Relaxed point defects in Y2CSe (P63/mmc)

Each is one defect in a periodic cell, named by the atoms that it adds and removes. Nearby atoms may have rearranged, and its site needn't be the most stable one. Unless it was free, the lattice is the bulk crystal's, which may come from another functional.

Se in place of one C atom (C31Se33Y64, charge +2), relaxed in r2SCAN+rVV10:
128
Lattice="0 0 13.2127 15.0172 0 0 7.5086 13.0053 0" pbc="T T T"
Se 0 0.001 0
C 3.757 0.001 0
C 7.509 0.001 0
C 11.261 0 0
C 13.142 3.248 0
C 1.876 3.252 0.001
C 5.631 3.253 0.004
C 9.385 3.253 0.004
C 3.755 6.503 0
C 7.51 6.503 0.005
C 11.263 6.503 0
C 5.632 9.754 -0.001
C 9.384 9.759 0
Y 7.506 2.175 1.344
Y 11.248 2.175 1.349
Y 5.638 5.413 1.345
Y 9.377 5.414 1.346
Y 13.125 5.458 1.326
Y 16.907 5.457 1.326
Y 11.287 8.638 1.326
Y 18.744 8.637 1.327
Y 7.505 8.655 1.349
Y 15.017 8.67 1.325
Y 13.179 11.914 1.326
Y 16.855 11.914 1.326
Y 3.767 2.173 1.35
Y 15.016 2.396 1.409
Y 9.579 11.804 1.407
Y 20.453 11.807 1.405
Se 1.86 1.074 3.273
Se 5.632 1.077 3.301
Se 9.385 1.078 3.301
Se 13.157 1.074 3.273
Se 3.749 4.34 3.301
Se 7.509 4.335 3.304
Se 11.269 4.339 3.301
Se 15.017 4.396 3.331
Se 5.626 7.589 3.301
Se 9.391 7.59 3.301
Se 13.146 7.59 3.304
Se 16.889 7.589 3.306
Se 11.316 10.808 3.331
Se 15.017 10.832 3.305
Se 18.719 10.807 3.331
Se 7.509 10.856 3.276
Y 3.75 2.163 5.272
Y 7.508 2.168 5.273
Y 11.27 2.164 5.272
Y 15.016 2.167 5.286
Y 5.634 5.417 5.273
Y 9.385 5.417 5.273
Y 13.134 5.427 5.292
Y 16.9 5.425 5.293
Y 7.507 8.676 5.273
Y 11.268 8.661 5.292
Y 15.017 8.67 5.295
Y 18.769 8.66 5.292
Y 9.386 11.92 5.286
Y 13.149 11.923 5.292
Y 16.885 11.922 5.292
Y 20.649 11.921 5.285
C 0 0.001 6.606
C 3.751 0.001 6.607
C 7.509 0.001 6.606
C 11.267 0.001 6.606
C 1.877 3.248 6.605
C 9.388 3.249 6.596
C 5.629 3.252 6.598
C 13.142 3.25 6.607
C 3.755 6.503 6.606
C 7.51 6.505 6.596
C 11.263 6.503 6.606
C 15.016 6.501 6.616
C 9.384 9.756 6.606
C 13.138 9.757 6.617
C 16.897 9.755 6.615
C 20.649 9.759 6.608
Y 1.877 1.086 7.928
Y 5.641 1.084 7.921
Y 9.376 1.084 7.921
Y 13.14 1.086 7.927
Y 3.757 4.347 7.921
Y 7.509 4.337 7.918
Y 11.258 4.346 7.921
Y 15.019 4.331 7.94
Y 5.626 7.582 7.92
Y 9.392 7.58 7.921
Y 13.142 7.59 7.94
Y 16.893 7.589 7.939
Y 7.51 10.84 7.926
Y 11.257 10.843 7.941
Y 15.019 10.838 7.94
Y 18.776 10.844 7.941
Se 3.807 2.199 9.882
Se 7.509 2.174 9.908
Se 11.21 2.198 9.882
Se 15.017 2.151 9.937
Se 5.637 5.417 9.907
Se 9.38 5.417 9.909
Se 13.135 5.417 9.912
Se 16.9 5.418 9.911
Se 7.509 8.61 9.881
Se 11.257 8.667 9.912
Se 15.018 8.672 9.909
Se 18.777 8.666 9.911
Se 9.369 11.932 9.94
Se 13.141 11.928 9.912
Se 16.894 11.93 9.912
Se 20.666 11.933 9.94
Y 2.074 1.199 11.808
Y 12.947 1.202 11.806
Y 7.51 10.611 11.804
Y 5.671 1.092 11.887
Y 9.347 1.093 11.887
Y 7.509 4.337 11.888
Y 3.782 4.369 11.886
Y 11.239 4.369 11.887
Y 15.021 4.352 11.864
Y 5.619 7.55 11.887
Y 9.402 7.549 11.886
Y 13.149 7.593 11.867
Y 16.889 7.593 11.868
Y 11.278 10.832 11.863
Y 15.02 10.831 11.868
Y 18.76 10.834 11.862
C 15.016 6.504 13.207
C 13.141 9.754 13.208
C 16.895 9.754 13.209
